Relaxed structures from a DFT study of a regular Si-N bond near the interface of Si3N4 on Si(001)

They can include metastable forms and reference structures, such as a clean host or a free molecule. Learned potentials proposed many of the starting structures, and made any amorphous part.

A reaction's end (H20N72Si163), relaxed in r2SCAN:
255
Lattice="11.5491 0 0 0 11.5491 0 0.5542 0.4135 28.1478" pbc="T T T"
N 6.864 3.53 0.028
Si 6.566 8.949 0.042
N 11.404 5.028 0.09
N 6.561 10.638 0.122
H 0.111 5.991 0.271
N 4.04 3.934 0.465
N 4.161 0.224 0.573
Si 9.718 0.458 0.798
Si 9.926 4.558 0.977
Si 9.721 8.468 0.971
Si 2.482 3.46 1.145
Si 5.644 3.798 1.213
Si 2.552 11.519 1.237
Si 2.816 7.725 1.325
Si 5.65 11.414 1.412
Si 5.213 7.833 1.543
Si 9.969 2.369 2.217
Si 2.127 5.664 2.342
Si 9.771 6.39 2.375
Si 5.886 5.808 2.507
Si 9.632 10.206 2.483
Si 5.994 1.917 2.577
Si 2.165 9.637 2.575
Si 2.268 1.805 2.704
Si 5.718 9.677 2.928
Si 8.037 2.162 3.725
Si 0.185 6.056 3.7
Si 0.202 2.148 3.788
Si 7.874 6.051 3.771
Si 0.1 9.883 3.767
Si 3.967 5.772 3.886
Si 7.826 9.848 3.953
Si 4.147 1.93 4.054
Si 3.841 9.734 4.219
Si 0.182 4.109 5.11
Si 7.929 4.079 5.116
Si 0.167 7.926 5.141
Si 0.165 0.223 5.194
Si 7.893 0.27 5.226
Si 7.853 7.886 5.241
Si 4.046 3.927 5.3
Si 3.949 7.7 5.317
Si 4.004 0.122 5.493
Si 9.827 4.06 6.517
Si 9.808 0.179 6.601
Si 2.062 4.031 6.562
Si 6.019 4.031 6.56
Si 2.021 7.847 6.612
Si 5.93 7.838 6.599
Si 9.809 7.859 6.553
Si 2.012 0.202 6.688
Si 6.012 0.186 6.684
Si 9.81 2.151 7.916
Si 9.811 5.949 7.936
Si 5.975 2.147 7.979
Si 2.037 2.153 7.985
Si 2.053 5.932 7.958
Si 5.966 5.931 7.958
Si 2.066 9.767 7.974
Si 5.97 9.755 7.974
Si 9.805 9.768 7.951
Si 7.907 2.15 9.315
Si 4.006 2.155 9.294
Si 11.685 2.151 9.348
Si 7.885 5.948 9.311
Si 11.711 5.932 9.336
Si 4.006 5.957 9.285
Si 7.882 9.739 9.339
Si 4.018 9.774 9.305
Si 11.715 9.745 9.351
Si 4.014 0.185 10.594
Si 7.888 0.183 10.601
Si 11.714 0.175 10.624
Si 3.996 4.07 10.68
Si 7.877 4.066 10.713
Si 11.715 4.062 10.741
Si 4.013 7.846 10.697
Si 7.869 7.818 10.739
Si 11.727 7.817 10.745
Si 5.947 0.223 11.921
Si 2.101 0.204 11.956
Si 5.911 4.085 12.042
Si 9.796 11.671 11.964
Si 2.11 4.08 12.097
Si 9.795 4.072 12.087
Si 2.118 7.831 12.121
Si 5.915 7.828 12.099
Si 9.795 7.782 12.104
Si 5.88 2.126 13.312
Si 9.805 2.06 13.261
Si 9.794 9.756 13.349
Si 2.073 9.855 13.33
Si 5.973 9.87 13.276
Si 2.144 2.102 13.352
Si 2.14 5.931 13.602
Si 5.878 5.912 13.559
Si 9.801 5.917 13.589
Si 7.854 2.023 14.523
Si 11.725 2.022 14.59
Si 4.045 10.024 14.575
Si 7.862 9.736 14.672
Si 11.704 9.774 14.711
Si 4.024 2.19 14.791
Si 7.81 5.847 14.915
Si 11.76 5.922 14.984
Si 4.025 5.924 15.118
Si 7.858 11.719 15.913
Si 4.117 8.222 15.975
Si 11.636 11.723 16.014
Si 4.014 0.281 16.133
Si 7.875 3.745 16.071
Si 11.72 3.789 16.094
Si 7.769 7.866 16.143
Si 11.834 7.973 16.243
Si 4.002 3.798 16.576
H 9.611 9.786 17.134
Si 9.683 0.677 17.284
Si 9.802 3.153 17.28
Si 9.737 8.297 17.308
Si 2.348 8.673 17.394
Si 6.046 11.708 17.38
Si 1.979 11.781 17.395
Si 5.908 8.532 17.463
Si 6.191 3.218 17.641
Si 1.807 3.302 17.732
N 6.086 10.137 18.172
N 2.084 10.237 18.253
N 6.327 1.555 18.447
N 1.605 1.633 18.478
N 2.771 7.431 18.549
N 5.658 7.383 18.743
H 6.392 6.683 18.819
N 9.815 3.999 18.87
N 6.664 4.339 18.943
N 1.346 4.521 18.94
H 11.586 7.178 18.906
H 6.814 10.098 18.898
H 4.075 11.594 19.273
N 4.029 5.099 19.434
Si 4.183 6.833 19.407
Si 9.918 11.151 19.404
H 3.911 0.742 19.469
Si 1.358 7.329 19.545
N 11.122 9.886 19.452
Si 9.814 8.709 19.615
Si 8.239 4.069 19.671
Si 11.34 4.246 19.758
Si 1.235 10.144 19.797
Si 0.771 1.36 20.053
N 8.737 10.072 20.121
N 10.657 0.866 20.232
Si 6.44 1.683 20.213
Si 5.383 4.301 20.183
Si 2.482 4.891 20.262
H 10.037 1.65 20.408
N 7.842 2.621 20.613
N 1.638 8.73 20.554
N 5.123 2.7 20.691
N 0.507 2.92 20.656
N 1.753 6.328 20.82
N 1.578 11.528 20.818
H 4 10.2 20.901
N 9.298 7.757 20.989
H 6.129 8.66 21.046
N 8.403 5.048 21.087
N 4.163 7.172 21.184
N 10.962 5.066 21.269
N 6.013 0.561 21.508
Si 2.584 7.72 21.534
H 6.532 5.787 21.605
Si 8.351 9.212 21.603
N 5.792 5.099 21.663
Si 9.606 6.149 21.684
N 6.625 9.213 21.744
N 3.103 4.37 21.809
N 3.997 10.389 21.903
Si 11.258 3.485 22.044
Si 8.311 3.588 21.994
Si 4.901 1.793 22.152
Si 4.296 5.702 22.211
Si 2.658 11.47 22.231
Si 5.711 10.572 22.296
N 3.184 1.572 22.352
N 9.794 2.776 22.383
H 11.602 8.767 22.492
Si 2.516 3.102 22.832
H 11.034 11.563 22.801
N 11.316 7.97 23.049
N 2.42 8.077 23.119
N 0.832 3.036 23.214
N 8.972 9.537 23.232
N 9.299 6.413 23.419
N 7.999 3.806 23.707
N 5.45 2.031 23.813
Si 9.826 8.082 23.831
N 2.104 10.838 23.809
N 10.899 11.52 23.811
N 8.231 0.941 23.857
Si 9.113 2.411 23.904
N 4.227 5.943 23.915
Si 1.112 7.428 23.936
N 6.062 10.821 24.005
N 1.365 5.785 24.087
H 4.446 7.922 24.241
Si 9.236 11.078 24.178
Si 2.678 9.247 24.319
Si 6.597 0.88 24.443
N 3.09 3.524 24.372
H 0.602 5.271 24.52
Si 8.398 5.323 24.479
Si 2.832 5.199 24.743
N 4.31 8.819 24.698
Si 11.993 2.741 24.838
Si 0.805 11.537 24.775
N 7.05 6.298 24.886
Si 5.502 5.637 25.018
N 10.286 2.507 25.072
Si 4.474 2.793 25.067
N 1.413 8.431 25.33
Si 5.566 9.767 25.289
N 1.301 1.483 25.533
N 10.105 8.394 25.556
N 5.246 4.135 25.791
N 11.953 4.083 25.899
N 8.817 10.835 25.855
N 9.12 4.881 26.011
N 11.894 10.712 26.148
N 6.584 1.008 26.188
Si 10.313 3.72 26.25
N 3.932 1.729 26.313
N 6.99 8.837 26.282
Si 11.671 9.034 26.265
Si 6.775 7.073 26.444
Si 8.827 9.222 26.355
N 2.82 5.334 26.484
N 4.757 10.577 26.523
N 5.199 6.516 26.57
Si 2.313 1.715 26.939
Si 5.044 0.632 27
H 4.045 10.036 26.995
Si 8.009 11.937 27.03
Si 4.447 5.059 27.07
Si 1.422 4.574 27.157
H 10.27 3.254 27.633
Si 8.589 5.081 27.68
N 7.797 6.581 27.689
Si 12.004 11.075 27.826
N 9.041 1.328 27.899
N 2.062 3.18 27.937
H 2.989 8.322 28.042
N 11.61 9.245 28.032
N 2.044 11.882 27.994
H 7.757 2.975 28.12
H 8.39 7.311 28.075
N 8.848 9 28.065

A reaction's end (H20N72Si163), relaxed in r2SCAN:
255
Lattice="11.5491 0 0 0 11.5491 0 0.5542 0.4135 28.1478" pbc="T T T"
N 6.864 3.531 0.029
Si 6.566 8.951 0.043
N 11.404 5.029 0.09
N 6.561 10.639 0.123
H 0.109 5.993 0.269
N 4.041 3.935 0.465
N 4.161 0.225 0.574
Si 9.718 0.459 0.799
Si 9.926 4.559 0.978
Si 9.721 8.47 0.972
Si 2.482 3.462 1.145
Si 5.644 3.799 1.214
Si 2.552 11.52 1.238
Si 2.816 7.725 1.326
Si 5.65 11.415 1.413
Si 5.212 7.834 1.544
Si 9.969 2.37 2.218
Si 2.126 5.664 2.343
Si 9.771 6.391 2.375
Si 5.886 5.809 2.508
Si 9.632 10.207 2.484
Si 5.994 1.918 2.578
Si 2.165 9.638 2.575
Si 2.268 1.806 2.705
Si 5.718 9.678 2.929
Si 8.037 2.163 3.726
Si 0.185 6.056 3.701
Si 0.202 2.149 3.789
Si 7.874 6.051 3.771
Si 0.1 9.884 3.767
Si 3.967 5.773 3.887
Si 7.826 9.849 3.953
Si 4.147 1.931 4.055
Si 3.841 9.735 4.219
Si 0.182 4.11 5.11
Si 7.929 4.08 5.117
Si 0.167 7.927 5.142
Si 0.165 0.224 5.195
Si 7.893 0.271 5.226
Si 7.852 7.887 5.242
Si 4.046 3.928 5.3
Si 3.949 7.701 5.318
Si 4.004 0.122 5.493
Si 9.827 4.06 6.517
Si 9.808 0.18 6.601
Si 2.062 4.032 6.563
Si 6.019 4.032 6.56
Si 2.021 7.848 6.613
Si 5.93 7.839 6.599
Si 9.809 7.86 6.553
Si 2.012 0.203 6.688
Si 6.011 0.186 6.685
Si 9.81 2.152 7.917
Si 9.811 5.95 7.937
Si 5.975 2.148 7.98
Si 2.037 2.154 7.985
Si 2.053 5.933 7.958
Si 5.966 5.932 7.959
Si 2.066 9.768 7.975
Si 5.97 9.756 7.974
Si 9.805 9.769 7.952
Si 4.006 2.155 9.294
Si 7.907 2.151 9.316
Si 11.685 2.152 9.349
Si 7.885 5.949 9.312
Si 11.711 5.933 9.337
Si 4.006 5.957 9.285
Si 7.882 9.739 9.34
Si 4.018 9.775 9.306
Si 11.715 9.746 9.352
Si 4.015 0.186 10.595
Si 7.889 0.184 10.602
Si 11.714 0.176 10.625
Si 3.996 4.071 10.68
Si 7.877 4.067 10.714
Si 11.715 4.062 10.741
Si 4.013 7.847 10.698
Si 7.869 7.819 10.739
Si 11.727 7.818 10.746
Si 5.948 0.223 11.922
Si 2.102 0.205 11.957
Si 5.911 4.085 12.043
Si 9.796 11.672 11.964
Si 2.11 4.08 12.097
Si 9.795 4.072 12.088
Si 2.118 7.832 12.122
Si 5.915 7.829 12.1
Si 9.795 7.783 12.104
Si 5.88 2.127 13.313
Si 9.805 2.06 13.262
Si 2.073 9.856 13.331
Si 5.973 9.871 13.277
Si 2.145 2.103 13.353
Si 9.794 9.757 13.35
Si 2.141 5.931 13.602
Si 5.878 5.913 13.56
Si 9.801 5.918 13.59
Si 7.854 2.023 14.524
Si 11.725 2.023 14.59
Si 4.045 10.025 14.575
Si 7.862 9.737 14.673
Si 11.704 9.775 14.711
Si 4.024 2.19 14.792
Si 7.811 5.847 14.916
Si 11.76 5.923 14.984
Si 4.025 5.925 15.119
Si 7.857 11.72 15.913
Si 4.117 8.223 15.976
Si 11.636 11.723 16.014
Si 4.014 0.281 16.133
Si 7.876 3.746 16.071
Si 11.72 3.79 16.095
Si 7.769 7.866 16.144
Si 11.834 7.973 16.243
Si 4.002 3.799 16.577
H 9.611 9.786 17.136
Si 9.683 0.677 17.285
Si 9.802 3.154 17.281
Si 9.737 8.297 17.309
Si 2.349 8.675 17.395
Si 6.046 11.708 17.381
Si 1.979 11.782 17.395
Si 5.909 8.533 17.463
Si 6.191 3.219 17.642
Si 1.807 3.303 17.732
N 6.088 10.137 18.173
N 2.084 10.238 18.254
N 6.327 1.556 18.448
N 1.605 1.634 18.479
N 2.771 7.432 18.549
N 5.658 7.383 18.743
H 6.391 6.683 18.818
N 9.815 4 18.87
N 6.664 4.34 18.943
N 1.346 4.523 18.941
H 11.586 7.179 18.907
H 6.816 10.098 18.897
H 4.066 11.591 19.266
N 4.029 5.1 19.434
Si 4.183 6.834 19.407
Si 9.918 11.152 19.405
H 3.923 0.741 19.471
Si 1.358 7.33 19.545
N 11.122 9.887 19.453
Si 9.814 8.71 19.616
Si 8.239 4.071 19.671
Si 11.34 4.247 19.759
Si 1.235 10.145 19.797
Si 0.771 1.361 20.053
N 8.737 10.073 20.121
N 10.657 0.868 20.233
Si 6.441 1.684 20.214
Si 5.383 4.302 20.183
Si 2.482 4.891 20.262
H 10.037 1.651 20.408
N 7.842 2.622 20.614
N 1.638 8.731 20.554
N 5.123 2.701 20.692
N 0.507 2.921 20.656
N 1.753 6.329 20.821
N 1.578 11.529 20.819
H 4 10.202 20.901
N 9.298 7.759 20.989
H 6.129 8.66 21.048
N 8.404 5.05 21.087
N 4.163 7.173 21.185
N 10.962 5.067 21.269
N 6.014 0.562 21.509
Si 2.584 7.721 21.534
H 6.532 5.788 21.605
Si 8.351 9.213 21.604
N 5.792 5.1 21.663
Si 9.606 6.15 21.685
N 6.625 9.214 21.745
N 3.103 4.371 21.81
N 3.997 10.391 21.904
Si 11.258 3.486 22.045
Si 8.311 3.59 21.995
Si 4.902 1.794 22.152
Si 4.296 5.703 22.211
Si 2.659 11.471 22.232
Si 5.711 10.573 22.296
N 3.184 1.573 22.353
N 9.794 2.777 22.384
H 11.602 8.768 22.493
Si 2.516 3.103 22.832
H 11.034 11.563 22.801
N 11.316 7.971 23.05
N 2.42 8.078 23.119
N 0.832 3.037 23.215
N 8.972 9.538 23.232
N 9.299 6.415 23.42
N 7.999 3.807 23.707
N 5.45 2.033 23.814
Si 9.826 8.083 23.832
N 2.104 10.839 23.81
N 10.9 11.521 23.811
N 8.231 0.943 23.858
Si 9.113 2.412 23.904
N 4.227 5.944 23.915
Si 1.112 7.429 23.936
N 6.062 10.822 24.006
N 1.365 5.786 24.088
H 4.446 7.923 24.241
Si 9.236 11.079 24.179
Si 2.678 9.248 24.319
Si 6.597 0.881 24.444
N 3.09 3.525 24.372
H 0.603 5.271 24.52
Si 8.398 5.324 24.479
Si 2.833 5.2 24.743
N 4.31 8.82 24.698
Si 11.993 2.742 24.838
Si 0.806 11.539 24.776
N 7.05 6.299 24.886
Si 5.502 5.638 25.019
N 10.286 2.509 25.072
Si 4.475 2.794 25.067
N 1.413 8.432 25.33
Si 5.566 9.769 25.289
N 1.301 1.485 25.533
N 10.105 8.395 25.556
N 5.246 4.136 25.791
N 11.954 4.084 25.9
N 8.817 10.836 25.856
N 9.12 4.883 26.012
N 11.895 10.713 26.149
N 6.585 1.009 26.188
Si 10.314 3.721 26.25
N 3.932 1.73 26.313
N 6.99 8.839 26.283
Si 11.671 9.035 26.265
Si 6.775 7.074 26.444
Si 8.827 9.224 26.356
N 2.82 5.335 26.484
N 4.757 10.579 26.524
N 5.199 6.517 26.57
Si 2.313 1.716 26.939
Si 5.044 0.634 27.001
H 4.045 10.038 26.996
Si 8.009 11.938 27.031
Si 4.447 5.061 27.07
Si 1.422 4.575 27.158
H 10.27 3.256 27.634
Si 8.589 5.082 27.681
N 7.797 6.583 27.69
Si 12.004 11.076 27.827
N 9.041 1.33 27.9
N 2.062 3.181 27.937
H 2.989 8.323 28.043
N 11.61 9.247 28.032
N 2.044 11.883 27.994
H 7.757 2.977 28.121
H 8.39 7.312 28.075
N 8.848 9.001 28.066

A reaction's end (H20N72Si163), relaxed in r2SCAN:
255
Lattice="11.5491 0 0 0 11.5491 0 0.5542 0.4135 28.1478" pbc="T T T"
N 6.868 3.527 0.028
Si 6.577 8.946 0.049
N 11.411 5.02 0.082
N 6.576 10.635 0.128
H 0.116 5.986 0.252
N 4.046 3.926 0.468
N 4.172 0.22 0.577
Si 9.727 0.453 0.801
Si 9.936 4.554 0.976
Si 9.726 8.46 0.984
Si 2.486 3.457 1.143
Si 5.649 3.797 1.215
Si 2.563 11.518 1.241
Si 2.822 7.729 1.323
Si 5.662 11.414 1.415
Si 5.217 7.836 1.545
Si 9.979 2.371 2.213
Si 2.132 5.669 2.338
Si 9.778 6.387 2.375
Si 5.892 5.811 2.505
Si 9.637 10.208 2.485
Si 6.003 1.921 2.576
Si 2.173 9.639 2.576
Si 2.275 1.808 2.703
Si 5.726 9.68 2.93
Si 8.047 2.175 3.719
Si 0.194 6.068 3.698
Si 0.211 2.163 3.783
Si 7.88 6.06 3.768
Si 0.108 9.896 3.764
Si 3.972 5.784 3.883
Si 4.154 1.944 4.049
Si 7.832 9.86 3.954
Si 3.848 9.746 4.218
Si 0.191 4.124 5.106
Si 7.937 4.092 5.111
Si 0.175 7.941 5.138
Si 0.175 0.242 5.183
Si 7.901 0.288 5.217
Si 7.861 7.899 5.237
Si 4.052 3.941 5.294
Si 3.957 7.714 5.315
Si 4.011 0.138 5.484
Si 6.025 4.049 6.55
Si 9.835 4.082 6.51
Si 9.816 7.882 6.549
Si 9.821 0.207 6.584
Si 2.07 4.052 6.558
Si 2.029 7.868 6.609
Si 5.938 7.86 6.593
Si 2.019 0.226 6.678
Si 6.018 0.211 6.67
Si 9.82 2.173 7.906
Si 5.972 5.95 7.945
Si 9.817 5.972 7.93
Si 9.819 9.805 7.932
Si 2.045 2.175 7.979
Si 5.982 2.167 7.969
Si 2.061 5.954 7.954
Si 2.075 9.796 7.963
Si 5.98 9.787 7.958
Si 4.015 2.18 9.285
Si 7.915 2.174 9.3
Si 11.692 2.179 9.341
Si 4.019 5.985 9.276
Si 7.886 5.973 9.299
Si 11.717 5.962 9.329
Si 4.029 9.813 9.29
Si 7.899 9.794 9.311
Si 11.724 9.784 9.337
Si 4.024 0.217 10.592
Si 7.894 0.222 10.606
Si 11.722 0.209 10.622
Si 4.011 4.096 10.668
Si 7.885 4.084 10.696
Si 11.721 4.09 10.732
Si 4.029 7.887 10.674
Si 7.88 7.875 10.684
Si 11.732 7.859 10.724
Si 5.95 0.271 11.931
Si 2.11 0.243 11.954
Si 5.927 4.108 12.03
Si 9.806 11.708 11.967
Si 2.122 4.117 12.078
Si 9.798 4.092 12.074
Si 9.784 7.822 12.058
Si 2.129 7.882 12.088
Si 5.949 7.918 12.05
Si 2.164 2.147 13.348
Si 9.821 2.093 13.278
Si 5.875 2.164 13.342
Si 9.77 9.774 13.327
Si 2.077 9.892 13.323
Si 5.961 9.93 13.299
Si 5.958 6 13.453
Si 9.795 5.963 13.536
Si 2.162 5.987 13.554
Si 7.864 2.037 14.537
Si 11.757 2.052 14.602
Si 4.022 10.121 14.606
Si 7.859 9.781 14.688
Si 11.685 9.759 14.665
Si 4.007 2.276 14.834
Si 7.83 5.891 14.894
Si 11.747 5.968 14.9
Si 4.133 6.086 14.95
Si 4.133 8.284 15.958
Si 11.583 11.694 15.952
Si 7.846 11.753 15.961
Si 7.91 3.776 16.058
Si 11.743 3.882 16.05
Si 7.768 7.899 16.145
Si 3.932 0.358 16.208
Si 11.83 7.961 16.212
Si 4.148 4.136 16.387
H 9.64 9.787 17.156
Si 9.696 0.682 17.337
Si 9.835 3.181 17.271
Si 9.747 8.292 17.303
Si 2.35 8.554 17.395
Si 1.844 11.577 17.426
Si 5.992 11.735 17.39
Si 2.048 3.904 17.489
Si 5.9 8.558 17.472
Si 6.208 3.286 17.627
H 2.479 2.538 17.861
H 0.537 1.719 18.11
N 6.06 10.163 18.187
N 2.08 10.076 18.265
N 6.269 1.599 18.44
N 1.044 1.018 18.643
N 2.752 7.33 18.558
N 5.638 7.38 18.727
H 6.395 6.709 18.829
N 9.814 4.009 18.861
H 6.804 10.127 18.896
N 6.674 4.352 18.965
N 1.341 4.614 18.972
H 11.577 7.163 18.958
Si 4.184 6.803 19.418
N 4.031 5.069 19.465
N 11.102 9.873 19.504
Si 9.882 11.129 19.521
Si 1.356 7.259 19.593
Si 9.813 8.675 19.613
Si 8.25 4.06 19.683
Si 11.349 4.207 19.736
Si 1.228 10.088 19.823
N 8.682 9.995 20.094
Si 6.423 1.681 20.212
Si 5.391 4.279 20.205
Si 0.572 1.162 20.29
Si 2.487 4.881 20.311
N 10.488 0.687 20.635
N 7.83 2.614 20.625
N 0.447 2.832 20.618
N 1.649 8.678 20.568
N 5.114 2.685 20.713
H 9.884 1.443 20.944
N 1.77 6.306 20.901
H 4.006 10.223 20.905
N 1.556 11.419 20.946
N 9.313 7.723 20.994
N 8.416 5.035 21.1
H 6.119 8.624 21.073
N 4.182 7.146 21.196
N 10.981 5.032 21.254
N 6.006 0.531 21.493
H 6.534 5.777 21.614
Si 2.608 7.71 21.566
Si 8.348 9.165 21.607
N 5.808 5.074 21.684
Si 9.63 6.123 21.69
N 3.117 4.327 21.833
N 6.624 9.169 21.771
N 4.011 10.357 21.918
Si 11.258 3.468 22.03
Si 8.293 3.585 22.01
Si 4.898 1.76 22.159
Si 4.309 5.675 22.225
Si 5.723 10.543 22.302
Si 2.674 11.414 22.299
N 3.188 1.527 22.383
N 9.786 2.788 22.401
H 11.619 8.749 22.497
Si 2.525 3.061 22.849
H 11.044 11.502 22.813
N 11.334 7.958 23.063
N 0.832 3 23.199
N 2.443 8.068 23.152
N 8.982 9.513 23.231
N 9.322 6.39 23.427
N 7.989 3.793 23.726
N 5.459 2.01 23.816
Si 9.842 8.064 23.838
N 10.917 11.485 23.827
N 8.241 0.924 23.856
Si 9.109 2.402 23.917
N 4.238 5.919 23.925
Si 1.127 7.411 23.95
N 2.141 10.808 23.881
N 6.074 10.802 24.011
N 1.377 5.765 24.085
Si 9.249 11.058 24.179
H 4.472 7.904 24.257
Si 6.606 0.862 24.447
N 3.09 3.499 24.387
Si 2.697 9.214 24.374
H 0.611 5.25 24.511
Si 8.409 5.311 24.487
Si 2.84 5.177 24.746
N 4.332 8.79 24.733
Si 11.995 2.72 24.833
Si 0.816 11.511 24.801
N 7.061 6.288 24.891
Si 5.517 5.617 25.025
N 10.288 2.491 25.078
Si 4.484 2.773 25.072
Si 5.586 9.752 25.302
N 1.422 8.395 25.362
N 1.3 1.467 25.541
N 10.114 8.378 25.566
N 5.254 4.116 25.795
N 11.963 4.066 25.89
N 8.824 10.821 25.857
N 9.132 4.868 26.019
N 6.595 0.998 26.19
N 11.9 10.689 26.171
N 3.939 1.711 26.317
Si 10.326 3.707 26.254
N 7.002 8.826 26.291
Si 11.679 9.011 26.287
Si 6.786 7.062 26.45
Si 8.837 9.211 26.361
N 2.828 5.322 26.485
N 4.775 10.564 26.535
N 5.213 6.497 26.576
Si 2.319 1.703 26.942
Si 5.055 0.622 27.005
H 4.069 10.021 27.013
Si 8.022 11.928 27.032
Si 4.454 5.045 27.072
Si 1.428 4.561 27.152
H 10.295 3.251 27.641
Si 8.598 5.073 27.685
N 7.81 6.574 27.694
Si 12.015 11.059 27.844
N 9.057 1.323 27.894
N 2.067 3.17 27.936
H 2.998 8.332 28.04
N 2.053 11.872 28.001
H 7.755 2.971 28.118
H 8.403 7.305 28.078
N 8.858 8.994 28.072
N 11.622 9.226 28.053
